Relaxed point defects in MgHg3S4 (I-42m)

Each is one defect in a periodic cell, named by the atoms that it adds and removes. Nearby atoms may have rearranged, and its site needn't be the most stable one. Unless it was free, the lattice is the bulk crystal's, which may come from another functional.

One S vacancy (Hg24Mg8S31), relaxed in r2SCAN+rVV10:
63
Lattice="-11.6594 0 0 0 -11.6594 0 17.4892 17.4892 11.6518" pbc="T T T"
Hg -2.918 -8.655 0.077
Mg 0.008 -5.875 0.06
Mg -5.788 -5.787 0.064
Hg -8.656 -2.918 0.077
Hg -2.876 -2.876 0.108
Mg -0.062 -0.062 0.052
Mg -5.875 0.008 0.06
S 1.405 -4.412 1.423
S -4.412 1.405 1.423
S -1.215 -7.429 1.515
S -7.181 -7.181 1.526
S -4.396 -4.396 1.506
S -1.391 -1.39 1.543
S -7.43 -1.214 1.515
Hg 2.389 0.459 2.446
Hg 0.458 2.389 2.446
Hg -2.817 -5.928 2.905
Hg -5.929 -2.816 2.905
Hg 2.781 -5.848 3.012
Hg 0.1 -2.909 3.049
Hg -2.909 0.1 3.049
Hg -5.848 2.781 3.012
S 4.162 1.442 4.335
S 1.441 4.163 4.335
S -1.487 -4.353 4.432
S 4.29 -4.311 4.407
S -4.354 -1.487 4.432
S 1.601 -1.395 4.365
S -1.396 1.602 4.365
S -4.312 4.291 4.407
Hg -0.019 -0.018 5.746
Mg -2.91 -2.91 5.817
Mg 2.888 -2.88 5.824
Hg 5.678 -0.003 5.757
Mg -2.88 2.888 5.824
Mg 2.918 2.918 5.834
Hg -0.003 5.678 5.757
Hg 5.793 5.793 5.759
S 1.497 1.498 7.249
S 7.265 1.512 7.196
S 1.511 7.266 7.196
S 7.319 7.319 7.196
S 10.158 10.158 7.249
S 4.325 4.326 7.271
S 10.147 4.291 7.295
S 4.291 10.147 7.295
Hg 8.674 5.808 8.706
Hg 5.808 8.675 8.706
Hg 11.717 8.708 8.67
Hg 8.707 11.718 8.67
Hg 5.835 2.916 8.798
Hg 11.71 2.896 8.785
Hg 2.916 5.836 8.798
Hg 2.896 11.71 8.785
S 10.235 7.224 10.224
S 7.224 10.235 10.224
S 7.247 4.441 10.322
S 13.06 4.426 10.32
S 4.44 7.247 10.322
S 13.047 10.241 10.269
S 10.241 13.047 10.269
S 4.426 13.061 10.32
Hg 9.103 9.104 11.4
